Relaxed structures: Pbam Y4C5(110) on Fm-3m BaO(100)

3 cells of Y4C5(110) on 10 of BaO(100), with [001] along [010]; the film is strained by +4.3% and −2.5% in the plane and −0.7% along its normal. The learned potential PET-MAD placed the film on the substrate, for up to three pairs of terminations. DFT then relaxed up to 6 Å on each side of the interface, with the rest of the substrate held and the rest of the film rigid, and the same atoms of each slab alone.

The interface (70 Ba, 60 C, 70 O and 48 Y atoms), relaxed in r2SCAN+rVV10:
248
Lattice="-7.8013 7.8013 0 -11.702 -7.8013 0 0 0 43.2" pbc="T T F"
Ba -11.703 -3.902 6.967
Ba -7.802 -3.902 6.967
Ba -15.603 -0.001 6.967
Ba -11.703 -0.001 6.967
Ba -7.802 -0.001 6.967
Ba -3.901 -0.001 6.967
Ba 0 -0.001 6.967
Ba -11.703 3.9 6.967
Ba -7.802 3.9 6.967
Ba -3.901 3.9 6.967
O -9.757 -5.859 7.105
O -13.657 -1.959 7.105
O -9.757 -1.959 7.105
O -5.856 -1.959 7.105
O -13.657 1.942 7.105
O -9.757 1.942 7.105
O -5.856 1.942 7.105
O -1.955 1.942 7.105
O -9.757 5.843 7.105
O -5.856 5.843 7.105
O -11.709 -3.897 9.639
O -7.809 -3.897 9.639
O -15.61 0.004 9.639
O -11.709 0.004 9.639
O -7.809 0.004 9.639
O -3.908 0.004 9.639
O -0.007 0.004 9.639
O -11.709 3.905 9.639
O -7.809 3.905 9.639
O -3.908 3.905 9.639
Ba -13.649 -5.847 9.697
Ba -9.749 -5.847 9.697
Ba -17.55 -1.947 9.697
Ba -13.649 -1.947 9.697
Ba -9.749 -1.947 9.697
Ba -5.848 -1.947 9.697
Ba -13.649 1.954 9.697
Ba -9.749 1.954 9.697
Ba -5.848 1.954 9.697
Ba -9.749 5.855 9.697
O -9.752 -5.851 12.477
Ba -11.702 -3.901 12.477
Ba -7.801 -3.901 12.477
O -13.652 -1.95 12.477
O -9.752 -1.95 12.477
O -5.851 -1.95 12.477
Ba -15.603 0 12.477
Ba -11.702 0 12.477
Ba -7.801 0 12.477
Ba -3.901 0 12.477
Ba 0 0 12.477
O -13.652 1.95 12.477
O -9.752 1.95 12.477
O -5.851 1.95 12.477
O -1.95 1.95 12.477
Ba -11.702 3.901 12.477
Ba -7.801 3.901 12.477
Ba -3.901 3.901 12.477
O -9.752 5.851 12.477
O -5.851 5.851 12.477
Ba -9.752 -5.851 15.235
O -11.702 -3.901 15.235
O -7.801 -3.901 15.235
Ba -13.652 -1.95 15.235
Ba -9.752 -1.95 15.235
Ba -5.851 -1.95 15.235
O -15.603 0 15.235
O -11.702 0 15.235
O -7.801 0 15.235
O -3.901 0 15.235
O 0 0 15.235
Ba -13.652 1.95 15.235
Ba -9.752 1.95 15.235
Ba -5.851 1.95 15.235
Ba -1.95 1.95 15.235
O -11.702 3.901 15.235
O -7.801 3.901 15.235
O -3.901 3.901 15.235
Ba -9.752 5.851 15.235
Ba -5.851 5.851 15.235
O -9.752 -5.851 17.993
Ba -11.702 -3.901 17.993
Ba -7.801 -3.901 17.993
O -13.652 -1.95 17.993
O -9.752 -1.95 17.993
O -5.851 -1.95 17.993
Ba -15.603 0 17.993
Ba -11.702 0 17.993
Ba -7.801 0 17.993
Ba -3.901 0 17.993
Ba 0 0 17.993
O -13.652 1.95 17.993
O -9.752 1.95 17.993
O -5.851 1.95 17.993
O -1.95 1.95 17.993
Ba -11.702 3.901 17.993
Ba -7.801 3.901 17.993
Ba -3.901 3.901 17.993
O -9.752 5.851 17.993
O -5.851 5.851 17.993
Ba -9.782 -5.798 20.646
Ba -5.855 -1.968 20.728
Ba -13.665 -1.91 20.738
O -3.997 -0.131 20.703
O -15.586 0.056 20.686
Ba -13.655 1.942 20.748
Ba -5.763 1.953 20.667
O -7.861 3.804 20.664
Ba -5.884 5.815 20.677
Ba -9.744 5.908 20.668
O -11.581 -7.721 20.817
O -11.751 -3.942 20.843
O -7.757 -3.918 20.803
O -15.469 -3.812 20.836
Ba -9.76 -1.957 20.843
O -11.712 0.047 20.799
Ba -2 1.889 20.773
Ba -9.744 1.951 20.765
O -7.789 -0.018 21.036
O -11.728 3.861 21.034
O -5.809 1.992 23.125
O -9.607 5.702 23.123
O -5.789 5.77 23.197
O -1.959 1.767 23.311
O -10.096 -2.2 23.366
Ba -16.158 0.135 23.36
Ba -11.809 -4.193 23.533
Ba -7.575 3.954 23.481
Ba -7.63 0.374 23.633
Ba -3.973 3.869 23.699
Ba -11.227 4.059 23.687
Ba -11.526 -0.143 23.811
Ba -8.046 7.529 23.751
Ba -3.907 0.146 23.857
O -9.843 1.836 24.049
Ba -8.057 -3.484 24.076
O -13.998 -0.39 24.186
O -9.713 -5.534 24.367
O -6.118 -2.032 24.913
O -13.627 -3.053 25.577
C -3.04 -1.59 26.099
C -5.577 1.028 26.132
C -4.711 1.978 26.148
C -2.152 -0.663 26.177
C -8.226 3.627 26.2
C -7.369 4.584 26.259
Y -14.204 -0.771 26.368
Y -9.196 -5.84 26.544
Y -4.853 -3.223 26.649
Y -9.834 1.826 26.555
Y -7.11 -0.904 26.709
Y -11.742 -3.08 26.753
C -14.189 2.591 26.932
C -8.823 -2.731 27.028
C -11.47 -0.069 26.99
Y -14.908 -4.071 27.241
Y -17.627 -1.527 27.243
Y -12.455 -6.74 27.332
C -14.785 1.584 27.523
C -9.555 -3.635 27.659
C -12.206 -0.936 27.699
Y -6.694 2.54 27.845
Y -4.072 -0.022 27.935
Y -9.337 5.153 27.852
C -10.94 3.366 28.209
C -15.42 -1.891 28.293
C -18.044 0.732 28.316
C -8.275 0.767 28.271
C -12.788 -4.419 28.383
C -5.693 -1.843 28.356
Y -12.515 1.576 28.72
Y -9.881 -1.001 28.771
Y -7.341 -3.672 28.874
C -1.811 -0.163 28.977
C -4.388 2.453 28.96
C -7.015 5.043 28.959
Y -15.862 0.31 29.414
Y -10.659 -4.866 29.506
Y -13.281 -2.204 29.539
C -2.511 -1.019 29.739
C -5.106 1.612 29.706
C -7.726 4.195 29.698
Y -9.387 2.287 29.928
Y -6.777 -0.301 29.994
Y -11.966 4.865 29.971
Y -2.275 2.079 30.095
Y -4.881 4.651 30.056
Y -7.501 7.241 30.087
C -10.976 0.541 30.442
C -8.381 -2.056 30.47
C -13.557 3.088 30.458
C -9.252 -3.006 30.791
C -11.845 -0.403 30.756
C -14.444 2.15 30.768
C -11.727 -5.994 31.555
C -14.327 -3.393 31.555
C -16.928 -0.793 31.555
C -0.908 0.858 31.873
C -3.509 3.459 31.873
C -6.109 6.059 31.873
Y -6.971 -3.269 32.294
Y -9.572 -0.669 32.294
Y -12.172 1.932 32.294
Y -2.509 -0.887 32.363
Y -5.11 1.713 32.363
Y -7.71 4.314 32.363
C -6.808 -0.249 32.66
C -9.408 2.352 32.66
C -12.009 4.952 32.66
Y -10.249 -4.154 32.887
Y -12.85 -1.554 32.887
Y -15.45 1.047 32.887
Y -13.633 -5.351 33.508
Y -16.233 -2.751 33.508
C -7.467 -1.067 33.479
Y -18.834 -0.151 33.508
C -10.067 1.534 33.479
C -12.667 4.134 33.479
C -8.14 -4.564 34.141
C -10.74 -1.963 34.141
C -13.341 0.637 34.141
C -3.573 0.654 34.08
C -6.174 3.254 34.08
C -8.774 5.855 34.08
C -11.352 -5.428 34.6
C -13.952 -2.827 34.6
Y -5.179 -1.15 34.555
C -16.553 -0.227 34.6
Y -7.78 1.45 34.555
Y -10.38 4.05 34.555
C -12.078 -6.346 35.249
C -14.678 -3.745 35.249
Y -8.545 -2.289 35.211
C -17.279 -1.145 35.249
Y -11.145 0.311 35.211
Y -13.746 2.912 35.211
Y -1.982 -0.362 35.612
Y -4.583 2.238 35.612
Y -7.183 4.839 35.612
Y -9.33 -5.919 35.714
Y -11.93 -3.319 35.714
Y -14.531 -0.718 35.714
C -3.63 -2.164 36.24
C -7.099 -0.485 36.191
C -6.231 0.437 36.24
C -9.699 2.116 36.191
C -8.831 3.037 36.24
C -12.3 4.716 36.191

The strained slab of Pbam Y4C5(110) alone (60 C and 48 Y atoms), relaxed in r2SCAN+rVV10:
108
Lattice="-7.8013 7.8013 0 -11.702 -7.8013 0 0 0 24" pbc="T T F"
C -3.069 -1.69 6.899
C -2.219 -0.753 6.949
C -5.669 0.911 6.899
C -4.82 1.848 6.949
C -8.27 3.511 6.899
C -7.42 4.448 6.949
Y -9.077 -5.746 7.504
Y -11.677 -3.146 7.504
Y -14.278 -0.545 7.504
Y -7.292 -0.865 7.579
Y -9.893 1.736 7.579
Y -12.493 4.336 7.579
C -8.893 -2.679 7.936
C -11.493 -0.079 7.936
C -14.094 2.521 7.936
Y -12.469 -6.766 7.995
Y -15.069 -4.166 7.995
Y -17.67 -1.566 7.995
C -9.626 -3.612 8.539
C -12.226 -1.012 8.539
C -14.826 1.588 8.539
Y -4.111 -0.086 8.641
Y -6.711 2.515 8.641
Y -9.312 5.115 8.641
C -12.848 -4.465 9.04
C -15.448 -1.864 9.039
C -18.049 0.736 9.039
C -5.693 -1.869 9.101
C -8.293 0.731 9.101
C -10.894 3.332 9.101
Y -7.351 -3.686 9.671
Y -9.951 -1.086 9.671
C -1.822 -0.175 9.719
Y -12.552 1.515 9.671
C -4.422 2.426 9.719
C -7.023 5.026 9.719
Y -10.741 -4.896 10.305
Y -13.341 -2.295 10.305
Y -15.942 0.305 10.305
C -2.507 -1 10.524
C -5.107 1.601 10.524
C -7.708 4.201 10.524
Y -6.778 -0.351 10.811
Y -9.378 2.249 10.811
Y -11.979 4.85 10.811
Y -2.33 2.013 10.869
Y -4.93 4.613 10.869
Y -7.531 7.214 10.869
C -8.387 -2.104 11.311
C -10.987 0.496 11.311
C -13.587 3.097 11.311
C -9.272 -3.051 11.605
C -11.873 -0.45 11.605
C -14.473 2.15 11.605
C -11.754 -6.029 12.374
C -14.355 -3.429 12.374
C -16.955 -0.828 12.374
C -0.936 0.823 12.693
C -3.536 3.423 12.693
C -6.137 6.024 12.693
Y -6.999 -3.305 13.113
Y -9.599 -0.704 13.113
Y -12.2 1.896 13.113
Y -2.537 -0.923 13.182
Y -5.137 1.677 13.182
Y -7.738 4.278 13.182
C -6.835 -0.284 13.479
C -9.436 2.316 13.479
C -12.036 4.917 13.479
Y -10.277 -4.19 13.706
Y -12.877 -1.589 13.706
Y -15.478 1.011 13.706
Y -13.661 -5.387 14.327
Y -16.261 -2.787 14.327
C -7.494 -1.103 14.299
Y -18.861 -0.186 14.327
C -10.095 1.498 14.299
C -12.695 4.098 14.299
C -3.601 0.618 14.899
C -6.201 3.219 14.899
C -8.802 5.819 14.899
C -8.168 -4.599 14.96
C -10.768 -1.999 14.96
C -13.368 0.601 14.96
C -11.379 -5.463 15.419
C -13.98 -2.863 15.419
Y -5.207 -1.186 15.374
C -16.58 -0.263 15.419
Y -7.808 1.414 15.374
Y -10.408 4.015 15.374
Y -8.573 -2.325 16.03
Y -11.173 0.276 16.03
Y -13.773 2.876 16.03
C -12.106 -6.382 16.068
C -14.706 -3.781 16.068
C -17.306 -1.181 16.068
Y -2.01 -0.398 16.431
Y -4.61 2.203 16.431
Y -7.211 4.803 16.431
Y -9.357 -5.955 16.534
Y -11.958 -3.354 16.534
Y -14.558 -0.754 16.534
C -7.127 -0.52 17.01
C -9.727 2.08 17.01
C -12.327 4.681 17.01
C -3.658 -2.199 17.059
C -6.258 0.401 17.059
C -8.859 3.002 17.059
